Relaxed structures from a DFT study of these cases:
- an O vacancy with added 2 H near the interface of amorphous SiO2 on amorphous InGaZnO4 (model 2)
- an O vacancy near the interface of amorphous SiO2 on amorphous InGaZnO4 (model 2)

They can include metastable forms and reference structures, such as a clean host or a free molecule. Learned potentials proposed many of the starting structures, and made any amorphous part.

A periodic cell (Ga20H2In20O149Si35Zn20, charge +2), relaxed in r2SCAN:
246
Lattice="11 0 0 0 11 0 0 0 26.7144" pbc="T T T"
In 10.938 9.002 0.01
In 8.385 5.84 0.108
O 3.448 9.049 0.064
Zn 8.986 1.142 0.206
O 6.962 1.483 0.18
Zn 10.686 3.508 0.581
O 7.196 3.987 0.585
O 6.628 6.924 0.714
Zn 5.832 0.18 0.901
O 6.713 9.485 0.881
Ga 2.492 10.479 1.044
O 9.681 10.509 0.96
Zn 2.635 7.544 1.186
O 9.669 7.756 1.236
Zn 2.317 2.52 1.647
O 4.173 0.024 1.748
O 3.911 6.228 1.697
O 9.552 2.387 1.828
O 1.415 9.136 1.8
O 1.005 4.058 1.972
O 1.56 0.815 2.104
O 9.068 5.308 2.1
In 8.42 9.194 2.206
Zn 10.679 6.543 2.313
Zn 10.52 0.664 2.402
In 7.87 3.411 2.569
In 5.689 6.63 2.569
O 1.437 6.795 2.949
O 3.44 3.258 2.973
In 2.787 5.202 3.15
O 6.589 1.97 3.371
O 7.436 7.601 3.441
Ga 4.535 10.21 3.389
O 8.932 10.743 3.527
O 6.734 5.046 3.631
Ga 1.615 8.543 3.617
In 0.028 3.532 3.711
O 3.511 8.715 3.727
O 6.33 10.121 3.712
Ga 8.479 5.958 3.825
Zn 4.78 2.344 3.937
Zn 1.911 0.731 4.111
O 0.22 1.605 4.311
Ga 7.351 0.591 4.377
O 9.148 4.035 4.386
O 4.397 6.204 4.447
O 10.021 6.742 4.441
O 3.812 0.565 4.455
O 0.897 9.953 4.62
Zn 10.121 0.063 5.115
O 1.509 4.604 5.057
Zn 6.862 8.627 5.079
Ga 5.739 5.115 5.3
O 4.581 3.601 5.547
Ga 3.688 7.634 5.489
O 8.638 1.274 5.604
O 1.775 7.724 5.565
O 5.028 8.905 5.969
O 6.194 0.785 6.116
Ga 2.773 3.651 6.094
In 0.236 6.29 6.068
O 8.262 9.464 6.126
O 6.633 6.659 6.193
In 9.051 3.177 6.348
O 7.067 4.179 6.361
In 4.304 10.912 6.421
O 2.517 1.81 6.48
Ga 1.069 9.426 6.466
Zn 6.144 2.561 6.882
O 0.004 10.945 6.943
O 9.523 5.255 7.123
Zn 7.903 0.309 7.232
O 3.938 6.666 7.155
O 2.675 9.792 7.278
Ga 0.901 1.454 7.413
O 10.904 2.981 7.365
Ga 7.691 5.679 7.388
Zn 5.577 7.7 7.514
O 10.839 8.279 7.467
Ga 9.01 8.707 7.576
O 2.77 4.131 7.876
O 8.04 2.223 8.058
O 1.018 6.103 8.229
Zn 3.371 2.267 8.402
Ga 2.903 5.91 8.444
O 8.183 7.27 8.449
O 4.488 0.397 8.497
O 5.238 2.879 8.514
Zn 10.886 4.528 8.514
O 8.411 10.056 8.764
O 1.741 1.47 9.107
O 5.432 8.622 9.123
O 7.074 5.082 9.188
In 3.544 9.597 9.174
Ga 0.621 7.783 9.252
Ga 5.44 4.321 9.605
Ga 8.617 2.698 9.723
O 2.584 7.647 9.666
Ga 8.697 6.108 9.928
Zn 9.923 10.606 9.919
O 0.569 9.545 10.041
O 10.031 1.558 10.054
O 9.58 4.375 10.132
O 3.971 5.448 10.08
In 5.44 1.204 10.151
In 7.126 8.934 10.245
O 10.317 7.068 10.33
Ga 0.744 2.066 10.497
O 7.316 2.086 10.909
O 4.655 3.072 10.906
O 3.533 10.655 11.009
O 1.355 3.719 11.133
Ga 3.547 7.131 11.287
O 7.871 7.116 11.255
O 6.168 10.557 11.313
O 8.815 9.814 11.446
Ga 3.152 4.17 11.558
In 1.614 10.157 11.763
Zn 10.874 4.747 11.949
O 5.228 7.748 11.904
O 0.796 1.059 12.012
H 6.464 4.796 12.213
In 9.662 8.067 12.246
In 7.74 0.527 12.336
O 2.652 5.856 12.373
O 2.728 8.445 12.432
Zn 5.797 3.309 12.616
In 4.549 9.687 12.644
In 6.692 6.509 12.915
O 10.679 6.351 12.96
O 4.016 3.793 13.182
Zn 1.373 7.207 13.384
O 6.274 1.708 13.477
O 0.326 9.08 13.453
O 10.383 3.396 13.692
H 9.305 5.815 13.675
O 8.117 7.845 13.835
O 2.286 10.816 13.822
O 9.022 0.553 13.864
In 0.82 1.858 13.872
O 8.558 5.202 13.947
O 5.502 10.403 14.282
In 3.458 5.281 14.389
O 5.332 6.409 14.551
Si 1.156 9.966 14.579
Si 5.62 0.933 14.773
Si 9.356 4.029 14.799
O 2.038 3.138 14.866
O 0.156 0.157 15.143
O 4.212 1.6 15.219
O 2.189 6.687 15.201
Si 9.501 10.965 15.253
O 8.195 3.062 15.373
Si 8.264 8.102 15.441
O 9.117 9.455 15.602
Si 3.188 2.634 15.873
Si 5.394 7.339 15.909
O 4.124 8.34 15.881
O 1.585 9.11 15.859
O 6.757 8.161 16.04
O 6.59 1.126 16.067
O 10.112 4.664 16.103
O 3.988 4.085 16.199
Si 2.594 7.911 16.228
O 9.056 6.987 16.269
O 9.158 0.88 16.512
Si 7.929 1.914 16.506
O 5.158 6.281 17.111
O 2.527 2.056 17.194
Si 9.513 5.741 17.185
Si 4.686 4.8 17.527
O 2.486 7.579 17.781
O 7.972 2.487 18.004
O 5.924 3.922 17.98
O 8.254 5.117 17.989
O 0.482 0.823 18.335
O 10.582 6.243 18.273
Si 1.763 1.819 18.584
Si 7.42 3.874 18.601
O 3.581 4.833 18.672
O 1.245 3.212 19.218
O 9.819 9.754 19.304
Si 2.55 7.93 19.368
Si 10.731 0.089 19.58
O 2.847 1.1 19.552
O 2.999 9.452 19.623
Si 10.834 6.572 19.851
O 1.105 7.558 19.963
O 3.616 6.996 20.121
O 7.405 3.865 20.206
Si 3.744 5.397 20.199
O 9.779 1.148 20.367
Si 2.54 10.776 20.44
O 9.637 7.429 20.534
O 0.072 5.144 20.595
O 0.941 10.685 20.597
Si 1.179 3.954 20.662
O 5.208 5.127 20.738
Si 9.233 8.993 20.659
O 2.595 4.654 21.04
O 7.636 9.056 20.98
Si 6.456 4.39 21.419
Si 9.291 0.603 21.823
O 0.919 2.789 21.753
O 7.672 0.541 21.92
O 9.773 10.005 21.864
O 3.215 10.945 21.878
Si 7.133 10.015 22.217
O 5.856 3.149 22.264
O 7.225 5.452 22.326
O 5.537 9.889 22.261
O 9.944 1.529 22.967
Si 4.337 10.678 22.992
Si 0.389 2.242 23.169
O 9.537 4.975 23.412
O 8.736 7.398 23.368
O 4.952 1.042 23.606
Si 8.185 5.876 23.552
Si 5.319 2.607 23.669
O 7.731 9.721 23.704
O 1.311 1.192 24.014
O 3.938 3.339 24.183
O 0.423 3.472 24.204
O 3.701 9.828 24.205
O 0.875 5.993 24.267
Si 8.785 8.674 24.364
Si 10.714 4.879 24.486
O 6.466 2.902 24.789
O 3.177 7.286 24.788
O 10.228 9.183 24.807
O 7.509 5.658 24.974
Si 3.915 8.648 25.281
Si 1.999 6.338 25.375
O 5.513 8.383 25.392
Si 1.145 1.244 25.633
Si 3.425 3.499 25.704
O 8.09 8.208 25.787
O 2.685 4.92 25.91
O 10.186 4.9 26.045
O 10.737 1.824 26.193
O 2.346 2.319 26.236
O 1.448 10.778 26.239
Si 6.34 2.95 26.403
Si 6.649 8.264 26.506
O 1.254 7.126 26.582
O 4.717 3.172 26.683

A periodic cell (Ga20H2In20O149Si35Zn20, charge +2), relaxed in r2SCAN:
246
Lattice="11 0 0 0 11 0 0 0 26.7144" pbc="T T T"
In 10.975 9.012 0.031
In 8.394 5.759 0.074
Zn 9.005 1.142 0.202
O 6.971 1.435 0.18
O 3.526 9.034 0.154
Zn 10.723 3.49 0.591
O 7.244 3.931 0.553
O 6.718 6.887 0.738
Zn 5.855 0.13 0.933
O 6.764 9.453 0.898
O 9.712 10.524 0.97
Ga 2.529 10.488 1.069
Zn 2.656 7.544 1.223
O 9.732 7.789 1.282
Zn 2.351 2.543 1.655
O 3.95 6.228 1.699
O 4.192 0.058 1.791
O 9.566 2.385 1.821
O 1.432 9.156 1.814
O 1.023 4.077 1.99
O 1.573 0.84 2.107
O 9.088 5.308 2.093
In 8.479 9.21 2.226
Zn 10.725 6.512 2.282
Zn 10.537 0.688 2.405
In 7.903 3.418 2.579
In 5.724 6.647 2.567
O 3.463 3.274 2.994
O 1.471 6.801 2.959
In 2.835 5.22 3.177
O 6.605 2.014 3.406
O 7.462 7.63 3.446
Ga 4.541 10.258 3.444
O 8.951 10.778 3.549
O 6.765 5.061 3.625
Ga 1.596 8.559 3.627
O 3.503 8.758 3.736
O 6.344 10.18 3.715
In 0.075 3.571 3.751
Ga 8.504 5.978 3.815
Zn 4.796 2.376 3.989
Zn 1.915 0.736 4.091
Ga 7.367 0.636 4.404
O 0.258 1.647 4.355
O 9.183 4.044 4.406
O 4.429 6.244 4.431
O 10.042 6.754 4.44
O 3.8 0.608 4.502
O 0.896 9.983 4.621
Zn 6.888 8.686 5.047
Zn 10.143 0.114 5.132
O 1.545 4.627 5.119
Ga 5.764 5.131 5.288
Ga 3.699 7.709 5.44
O 8.646 1.289 5.646
O 4.593 3.65 5.587
O 1.763 7.761 5.564
O 5.045 8.998 5.947
In 0.221 6.307 6.085
O 6.66 6.659 6.145
O 6.18 0.848 6.157
Ga 2.812 3.711 6.181
O 8.227 9.508 6.176
In 9.096 3.181 6.388
O 7.091 4.169 6.355
In 4.279 0.014 6.494
Ga 1.073 9.443 6.473
O 2.597 1.879 6.623
O 0.037 10.975 6.944
Zn 6.183 2.595 7.005
O 3.949 6.781 7.081
O 9.549 5.239 7.151
Zn 7.872 0.312 7.269
O 2.676 9.819 7.311
Ga 7.712 5.672 7.351
Zn 5.643 7.788 7.406
Ga 0.945 1.453 7.468
O 10.933 2.975 7.457
O 10.809 8.315 7.468
Ga 8.976 8.722 7.615
O 2.874 4.249 7.971
O 8.05 2.203 8.105
O 1 6.133 8.185
Ga 2.891 6.072 8.352
O 8.125 7.261 8.393
O 4.532 0.371 8.594
Zn 3.351 2.38 8.556
Zn 10.943 4.524 8.619
O 5.285 2.879 8.665
O 8.327 10.021 8.833
O 1.743 1.446 9.18
O 7.134 5.026 9.156
Ga 0.566 7.795 9.245
O 5.373 8.395 9.178
In 3.559 9.59 9.202
H 5.024 6.744 9.478
O 2.545 7.614 9.662
Ga 8.585 2.698 9.772
Ga 5.514 4.336 9.769
O 4.486 5.947 9.78
Ga 8.64 6.097 9.876
O 0.468 9.54 10.061
Zn 9.776 10.547 10.06
O 9.935 1.49 10.182
O 9.527 4.361 10.158
In 5.329 1.322 10.285
O 10.229 7.07 10.256
In 7.019 8.937 10.341
Ga 0.653 2.003 10.531
O 4.338 3.219 10.893
O 1.135 3.788 10.859
O 7.255 2.277 11.035
O 3.472 10.547 11.074
O 7.798 7.076 11.211
Ga 3.635 7.151 11.305
O 6.093 10.654 11.254
O 8.679 9.733 11.58
Ga 2.815 3.893 11.658
In 1.53 10.127 11.752
Zn 10.639 4.682 11.91
H 6.057 4.848 11.891
O 5.258 7.904 11.994
O 0.945 1.125 12.106
O 3.107 5.644 12.232
In 9.628 7.947 12.256
O 2.643 8.289 12.398
In 7.517 0.39 12.535
Zn 6.896 3.498 12.603
O 10.785 6.32 12.836
In 6.685 6.442 12.873
In 4.334 9.695 12.864
Zn 1.367 7.148 13.348
O 0.285 9.091 13.338
O 2.655 3.364 13.395
O 6.17 1.993 13.491
O 8.112 4.773 13.482
O 10.376 3.52 13.606
O 8.99 0.785 13.808
O 2.438 10.536 13.826
In 0.947 2.122 13.906
O 8.18 7.594 13.858
O 5.705 10.617 14.104
In 3.405 5.061 14.32
O 5.25 6.199 14.442
Si 1.127 9.9 14.513
Si 9.2 4.161 14.566
Si 5.626 1.12 14.76
O 0.157 0.125 14.991
Si 9.506 0.049 15.125
O 2.146 6.523 15.124
O 4.141 1.554 15.235
O 8.923 9.568 15.3
O 8.327 3.095 15.414
Si 8.161 8.16 15.379
O 4.013 8.26 15.584
O 1.65 2.568 15.723
O 9.843 5.119 15.723
Si 5.281 7.249 15.723
O 6.579 8.172 15.768
O 1.429 8.944 15.769
O 6.605 1.256 16.045
Si 2.519 7.802 16.092
Si 3.162 2.437 16.166
O 3.891 4.002 16.177
O 9.187 0.852 16.475
Si 8.005 1.944 16.499
O 8.872 7.323 16.536
O 5.067 6.261 16.98
Si 9.399 5.902 17.086
Si 4.649 4.775 17.463
O 3.151 1.939 17.679
O 2.572 7.562 17.66
O 5.928 3.933 17.874
O 8.226 5.135 17.889
O 8.009 2.499 18.005
O 10.572 6.201 18.152
O 0.738 0.786 18.414
Si 7.413 3.897 18.534
O 3.614 4.847 18.666
Si 2.002 1.775 18.808
Si 2.579 7.938 19.245
O 1.386 3.197 19.257
O 9.859 9.779 19.254
O 2.995 9.471 19.505
Si 10.841 0.058 19.574
Si 10.848 6.561 19.723
O 1.125 7.541 19.795
O 2.879 1.099 19.989
O 3.646 7.045 20.042
O 7.387 3.919 20.137
Si 3.775 5.452 20.177
O 9.903 1.141 20.354
O 9.67 7.431 20.43
O 0.101 5.152 20.499
Si 9.27 8.994 20.599
O 0.946 10.523 20.645
Si 2.544 10.627 20.562
Si 1.233 3.995 20.661
O 5.236 5.212 20.739
O 2.625 4.742 21.047
O 7.676 9.052 20.952
Si 6.49 4.454 21.383
Si 9.366 0.593 21.794
O 0.954 2.865 21.782
O 9.797 9.981 21.834
O 7.744 0.54 21.892
O 3.164 10.52 22.02
Si 7.213 10.012 22.209
O 5.898 3.232 22.257
O 7.315 5.497 22.263
O 5.622 9.873 22.304
O 10.011 1.514 22.95
Si 4.395 10.615 23.035
Si 0.437 2.258 23.177
O 4.894 1.098 23.421
O 9.593 4.97 23.409
O 8.819 7.4 23.37
Si 8.245 5.883 23.522
Si 5.326 2.629 23.621
O 7.81 9.723 23.701
O 1.365 1.207 24.018
O 3.966 3.368 24.182
O 0.458 3.466 24.239
O 0.915 6 24.286
Si 8.855 8.674 24.368
O 3.892 9.915 24.395
Si 10.758 4.881 24.496
O 6.469 2.824 24.771
O 3.185 7.346 24.81
O 10.291 9.195 24.822
O 7.536 5.641 24.926
Si 2.034 6.36 25.393
O 5.565 8.278 25.446
Si 3.99 8.643 25.369
Si 1.194 1.249 25.638
Si 3.461 3.518 25.705
O 8.159 8.19 25.788
O 2.739 4.947 25.919
O 10.223 4.894 26.055
O 10.778 1.809 26.204
O 2.376 2.346 26.245
O 1.519 10.785 26.245
Si 6.36 2.898 26.386
Si 6.73 8.227 26.528
O 1.283 7.127 26.611
O 4.75 3.171 26.681

A periodic cell (Ga20H2In20O149Si35Zn20, charge +2), relaxed in r2SCAN:
246
Lattice="11 0 0 0 11 0 0 0 26.7144" pbc="T T T"
In 10.968 9.017 0.032
In 8.409 5.815 0.098
O 3.51 9.028 0.147
Zn 9.015 1.157 0.212
O 6.987 1.475 0.17
Zn 10.73 3.513 0.578
O 7.238 3.972 0.561
O 6.696 6.913 0.747
Zn 5.863 0.172 0.905
O 6.751 9.481 0.897
O 9.709 10.53 0.967
Ga 2.525 10.49 1.065
Zn 2.645 7.54 1.22
O 9.705 7.787 1.268
Zn 2.356 2.533 1.667
O 3.938 6.221 1.701
O 4.203 0.058 1.756
O 9.583 2.413 1.837
O 1.427 9.16 1.811
O 1.036 4.073 1.975
O 1.586 0.833 2.117
O 9.085 5.321 2.107
In 8.458 9.215 2.228
Zn 10.697 6.559 2.333
Zn 10.55 0.682 2.407
In 7.89 3.432 2.569
In 5.705 6.646 2.58
O 3.452 3.267 3.019
O 1.463 6.816 2.953
In 2.803 5.214 3.159
O 6.608 1.998 3.367
O 7.449 7.625 3.45
Ga 4.556 10.238 3.397
O 8.95 10.783 3.528
O 6.747 5.062 3.637
Ga 1.632 8.568 3.625
In 0.027 3.551 3.699
O 3.533 8.738 3.722
O 6.348 10.164 3.736
Ga 8.488 5.98 3.829
Zn 4.813 2.368 3.978
Zn 1.927 0.764 4.127
O 0.233 1.634 4.325
Ga 7.37 0.634 4.385
O 9.158 4.061 4.399
O 4.405 6.221 4.449
O 10.034 6.763 4.446
O 3.83 0.591 4.456
O 0.913 9.981 4.618
Zn 10.126 0.091 5.121
O 1.505 4.624 5.054
Zn 6.872 8.652 5.081
Ga 5.746 5.133 5.307
Ga 3.706 7.666 5.484
O 8.646 1.307 5.615
O 4.595 3.621 5.587
O 1.79 7.749 5.564
O 5.038 8.947 5.969
Ga 2.772 3.661 6.069
In 0.242 6.31 6.078
O 8.271 9.517 6.11
O 6.183 0.881 6.162
O 6.639 6.689 6.169
In 9.059 3.21 6.365
O 7.07 4.203 6.377
In 4.316 10.959 6.422
O 2.516 1.828 6.459
Ga 1.08 9.451 6.458
O 0.009 10.965 6.941
Zn 6.135 2.638 7.046
O 3.967 6.7 7.143
Zn 7.883 0.344 7.227
O 9.539 5.277 7.154
O 2.685 9.835 7.268
Ga 0.913 1.475 7.394
O 10.885 2.986 7.429
Ga 7.695 5.713 7.37
O 10.842 8.305 7.447
Zn 5.601 7.739 7.51
Ga 9.015 8.753 7.559
O 2.759 4.142 7.85
O 8.024 2.254 8.066
O 1.047 6.134 8.215
Zn 3.376 2.339 8.427
Ga 2.932 5.918 8.402
O 8.165 7.323 8.396
O 4.455 0.496 8.497
Zn 10.939 4.547 8.572
O 5.261 2.989 8.732
O 8.395 10.092 8.754
O 1.738 1.481 9.093
O 5.432 8.712 9.093
O 7.087 5.146 9.177
Ga 0.633 7.813 9.224
In 3.538 9.661 9.164
O 2.592 7.706 9.649
Ga 8.593 2.736 9.726
Ga 5.529 4.412 9.903
Ga 8.683 6.152 9.866
Zn 9.899 10.614 9.912
O 0.561 9.586 10.004
In 5.44 1.265 10.143
O 9.971 1.563 10.128
O 3.933 5.482 10.05
O 9.526 4.402 10.152
O 10.302 7.107 10.27
In 7.102 8.994 10.257
Ga 0.696 2.099 10.438
O 1.176 3.875 10.842
O 7.275 2.129 10.887
O 3.536 10.685 11.023
O 4.439 3.089 11.07
Ga 3.581 7.177 11.237
O 7.86 7.161 11.189
O 6.141 10.626 11.341
Ga 2.911 4.226 11.41
O 8.794 9.845 11.451
In 1.599 10.193 11.717
H 6.1 4.952 11.762
Zn 10.689 4.705 11.928
O 5.242 7.834 11.853
O 0.93 1.17 11.977
In 9.646 8.058 12.201
In 7.734 0.614 12.296
O 2.834 5.845 12.381
O 2.715 8.445 12.4
In 6.621 6.434 12.749
In 4.528 9.706 12.666
Zn 4.71 2.615 12.918
O 10.701 6.354 12.898
O 3.008 3.417 13.222
Zn 1.376 7.205 13.304
O 0.322 9.112 13.329
O 6.153 1.709 13.556
O 10.507 3.386 13.65
H 9.156 5.767 13.689
O 8.102 7.674 13.749
In 1.128 1.956 13.831
O 2.286 10.831 13.798
O 8.8 0.549 13.948
O 8.524 5.034 13.877
In 3.36 5.154 14.373
O 5.271 6.222 14.436
O 5.463 10.354 14.355
Si 1.113 9.976 14.502
Si 9.436 3.95 14.763
Si 5.619 0.859 14.876
O 0.09 0.132 15.032
O 4.179 1.572 15.238
O 2.109 6.6 15.15
Si 9.464 10.897 15.222
Si 8.229 8.011 15.339
O 8.353 2.933 15.397
O 1.784 2.798 15.514
O 9.107 9.35 15.456
O 4.08 8.226 15.682
O 1.554 9.06 15.738
Si 5.351 7.229 15.757
O 6.694 8.082 15.864
O 10.154 4.681 16.035
O 6.586 1.124 16.139
Si 3.209 2.501 16.138
Si 2.555 7.858 16.118
O 3.982 4.023 16.175
O 8.983 6.932 16.239
Si 7.996 1.826 16.541
O 9.13 0.688 16.575
O 5.153 6.237 17.013
Si 9.53 5.714 17.14
Si 4.72 4.766 17.489
O 3.047 1.954 17.613
O 2.519 7.605 17.688
O 5.973 3.896 17.915
O 8.021 2.433 18.025
O 8.311 5.053 17.971
O 10.592 6.262 18.216
O 0.685 0.815 18.41
Si 7.455 3.832 18.581
O 3.643 4.827 18.656
Si 1.952 1.799 18.793
O 1.359 3.225 19.258
Si 2.583 7.954 19.276
O 9.847 9.784 19.281
O 3.012 9.482 19.547
Si 10.814 0.075 19.584
Si 10.864 6.592 19.791
O 2.87 1.121 19.938
O 1.147 7.563 19.877
O 3.67 7.039 20.021
O 7.407 3.853 20.184
Si 3.797 5.446 20.164
O 9.878 1.159 20.364
O 0.111 5.171 20.548
O 9.681 7.453 20.495
Si 9.265 9.013 20.637
O 0.943 10.56 20.638
Si 2.541 10.666 20.56
Si 1.24 4.009 20.677
O 5.263 5.201 20.712
O 2.645 4.742 21.037
O 7.671 9.072 20.978
Si 6.489 4.429 21.398
Si 9.351 0.618 21.812
O 0.971 2.868 21.789
O 7.73 0.562 21.911
O 9.796 10.011 21.858
O 3.161 10.616 22.02
Si 7.197 10.034 22.228
O 5.858 3.219 22.258
O 7.297 5.474 22.29
O 5.604 9.896 22.31
O 10.003 1.546 22.957
Si 4.382 10.639 23.051
Si 0.436 2.274 23.185
O 9.588 4.992 23.41
O 8.78 7.415 23.371
O 4.907 1.097 23.493
Si 8.231 5.89 23.538
Si 5.315 2.64 23.644
O 7.795 9.745 23.718
O 1.359 1.219 24.023
O 3.951 3.378 24.192
O 0.454 3.485 24.241
O 0.914 6.012 24.276
Si 8.836 8.683 24.376
O 3.85 9.903 24.378
Si 10.753 4.9 24.496
O 6.468 2.875 24.773
O 3.193 7.333 24.806
O 10.279 9.189 24.822
O 7.542 5.655 24.953
Si 2.028 6.366 25.39
O 5.559 8.307 25.439
Si 3.977 8.643 25.363
Si 1.191 1.257 25.645
Si 3.453 3.528 25.718
O 8.142 8.205 25.797
O 2.72 4.951 25.928
O 10.221 4.918 26.054
O 10.777 1.824 26.206
O 1.509 10.79 26.244
O 2.378 2.346 26.252
Si 6.364 2.939 26.389
Si 6.71 8.248 26.535
O 1.276 7.143 26.598
O 4.75 3.19 26.686

A periodic cell (Ga20H2In20O149Si35Zn20, charge +2), relaxed in r2SCAN:
246
Lattice="11 0 0 0 11 0 0 0 26.7144" pbc="T T T"
O 4.699 3.177 -0.002
O 3.441 9.055 0.032
In 8.408 5.866 0.124
Zn 8.981 1.143 0.2
O 6.961 1.503 0.187
Zn 10.692 3.505 0.576
O 7.18 4.01 0.605
O 6.632 6.942 0.709
Zn 5.83 0.191 0.882
O 6.709 9.497 0.871
O 9.679 10.502 0.942
Ga 2.492 10.473 1.029
Zn 2.65 7.546 1.173
O 9.668 7.743 1.21
O 4.175 0.016 1.734
Zn 2.318 2.507 1.656
O 3.925 6.23 1.692
O 9.562 2.38 1.825
O 1.425 9.129 1.793
O 1.016 4.052 1.966
O 1.561 0.801 2.098
O 9.089 5.304 2.096
In 8.42 9.189 2.188
Zn 10.697 6.551 2.3
Zn 10.526 0.65 2.389
In 7.883 3.411 2.563
In 5.706 6.624 2.565
O 1.456 6.791 2.942
O 3.441 3.245 2.982
In 2.802 5.195 3.136
O 6.607 1.962 3.355
O 7.456 7.597 3.434
Ga 4.555 10.202 3.371
O 8.953 10.726 3.516
O 6.756 5.047 3.635
Ga 1.637 8.54 3.607
In 0.041 3.52 3.702
O 3.535 8.707 3.714
O 6.35 10.111 3.698
Ga 8.503 5.957 3.82
Zn 4.801 2.335 3.921
Zn 1.93 0.723 4.102
O 0.24 1.597 4.304
O 3.833 0.555 4.438
Ga 7.37 0.582 4.357
O 9.162 4.033 4.37
O 4.426 6.197 4.444
O 10.05 6.751 4.414
O 0.922 9.947 4.617
O 1.537 4.592 5.038
Zn 10.144 0.057 5.103
Zn 6.887 8.621 5.074
Ga 5.768 5.117 5.304
O 4.616 3.59 5.532
Ga 3.715 7.631 5.478
O 8.656 1.266 5.578
O 1.803 7.721 5.555
In 0.275 6.276 6.027
O 5.05 8.902 5.961
O 6.213 0.773 6.097
Ga 2.803 3.626 6.066
O 8.29 9.451 6.129
O 6.675 6.672 6.203
In 9.056 3.171 6.328
O 7.085 4.185 6.375
In 4.32 10.909 6.407
O 2.542 1.787 6.462
Ga 1.101 9.422 6.462
Zn 6.157 2.552 6.858
O 0.027 10.935 6.935
O 9.551 5.271 7.049
O 3.973 6.662 7.145
Zn 7.925 0.296 7.211
O 10.921 2.974 7.307
O 2.704 9.781 7.28
Ga 0.919 1.451 7.397
Ga 7.733 5.692 7.393
Zn 5.599 7.701 7.511
O 10.887 8.286 7.494
Ga 9.064 8.713 7.573
O 2.811 4.109 7.844
O 8.052 2.185 8.033
O 1.068 6.095 8.184
Zn 3.387 2.25 8.399
Zn 10.902 4.53 8.443
Ga 2.938 5.879 8.413
O 4.509 0.387 8.487
O 5.261 2.858 8.498
O 8.29 7.27 8.494
O 8.467 10.059 8.759
O 1.738 1.488 9.097
O 5.488 8.628 9.119
O 7.045 5.151 9.17
Ga 0.673 7.771 9.247
In 3.587 9.587 9.17
Ga 5.467 4.305 9.577
Ga 8.65 2.665 9.688
O 2.622 7.649 9.665
O 9.548 4.34 9.938
Zn 9.985 10.597 9.92
Ga 8.73 6.059 9.95
In 5.476 1.184 10.137
O 10.062 1.542 10.079
O 3.993 5.43 10.059
O 0.589 9.497 10.104
In 7.211 8.91 10.213
O 10.504 6.846 10.37
Ga 0.756 2.148 10.487
O 7.351 2.068 10.898
O 4.706 3.046 10.897
O 1.423 3.837 10.959
O 3.577 10.649 11.006
O 7.962 7.112 11.284
Ga 3.526 7.15 11.304
O 6.232 10.528 11.286
O 8.873 9.793 11.441
Ga 3.213 4.21 11.478
Zn 0.379 5.4 11.53
In 1.653 10.225 11.801
O 5.242 7.674 11.889
O 0.945 1.175 12.003
H 6.623 4.772 12.198
In 7.786 0.532 12.326
O 2.501 5.891 12.281
In 9.642 8.098 12.395
O 2.77 8.501 12.478
Zn 5.874 3.299 12.591
In 4.651 9.643 12.581
In 6.718 6.454 12.94
O 10.738 6.427 13.02
O 4.159 4.037 13.068
O 6.304 1.701 13.48
Zn 1.398 7.33 13.484
O 0.347 9.144 13.466
H 9.425 5.579 13.687
O 8.129 7.75 13.925
O 2.172 10.959 13.941
O 8.699 0.126 14.025
In 0.948 1.843 13.953
O 10.267 2.936 14.044
O 8.671 5.007 13.997
O 5.402 10.414 14.273
In 3.412 5.295 14.403
O 5.314 6.463 14.557
Si 1.079 10.023 14.66
Si 5.591 0.932 14.755
O 2.159 3.307 14.794
Si 9.346 3.847 14.972
O 4.195 1.676 15.137
O 0.017 0.133 15.216
O 2.199 6.724 15.235
Si 9.4 10.798 15.389
Si 8.262 7.992 15.545
O 8.088 3.043 15.618
O 9.254 9.238 15.785
Si 3.235 2.721 15.857
Si 5.393 7.385 15.921
O 4.12 8.382 15.923
O 1.576 9.133 15.888
O 6.462 1.073 16.118
O 6.742 8.231 16.056
O 4.074 4.126 16.219
O 10.151 4.558 16.216
Si 2.599 7.949 16.268
O 8.848 6.764 16.376
O 8.993 0.716 16.625
Si 7.807 1.8 16.633
O 2.474 2.117 17.116
O 5.202 6.328 17.132
Si 9.529 5.619 17.285
Si 4.751 4.847 17.555
O 2.485 7.601 17.814
O 5.98 3.982 18.037
O 7.819 2.293 18.163
O 8.42 4.905 18.211
O 0.475 0.865 18.307
O 10.608 6.29 18.278
Si 1.761 1.856 18.539
Si 7.429 3.748 18.723
O 3.616 4.867 18.675
O 1.262 3.239 19.206
O 9.843 9.782 19.294
Si 2.563 7.954 19.4
O 2.866 1.118 19.472
Si 10.739 0.129 19.561
O 3.018 9.476 19.643
Si 10.849 6.599 19.861
O 1.121 7.582 20.002
O 3.635 7.019 20.144
Si 3.761 5.419 20.207
O 7.371 3.747 20.323
O 9.784 1.18 20.355
Si 2.56 10.826 20.413
O 9.649 7.458 20.537
O 0.081 5.162 20.597
Si 9.248 9.024 20.646
O 0.961 10.748 20.574
Si 1.19 3.974 20.656
O 5.219 5.138 20.756
O 2.605 4.673 21.036
O 7.649 9.091 20.96
Si 6.417 4.357 21.478
O 0.936 2.805 21.745
O 3.241 0.028 21.847
Si 9.299 0.632 21.81
O 7.681 0.571 21.914
O 9.787 10.036 21.851
O 5.543 9.927 22.238
Si 7.14 10.044 22.199
O 5.761 3.132 22.299
O 7.192 5.413 22.384
O 9.955 1.553 22.957
Si 4.331 10.688 22.978
Si 0.403 2.256 23.16
O 9.534 4.98 23.421
O 8.706 7.396 23.36
Si 8.176 5.87 23.573
O 4.934 1.02 23.679
Si 5.274 2.593 23.714
O 7.736 9.736 23.684
O 1.316 1.2 24.011
O 3.673 9.784 24.141
O 3.892 3.323 24.217
O 0.435 3.481 24.201
O 0.875 5.999 24.266
Si 8.777 8.678 24.346
Si 10.716 4.883 24.487
O 6.433 2.925 24.81
O 3.19 7.259 24.79
O 10.229 9.17 24.782
O 7.521 5.665 25.006
Si 3.911 8.641 25.253
Si 1.996 6.335 25.378
O 5.512 8.399 25.375
Si 1.133 1.242 25.628
Si 3.4 3.497 25.738
O 8.086 8.234 25.776
O 2.66 4.917 25.94
O 10.197 4.902 26.048
O 10.723 1.823 26.179
O 1.434 10.774 26.231
O 2.328 2.311 26.258
Si 6.325 2.971 26.424
Si 6.645 8.277 26.493
O 1.256 7.137 26.579
In 10.938 9 26.7
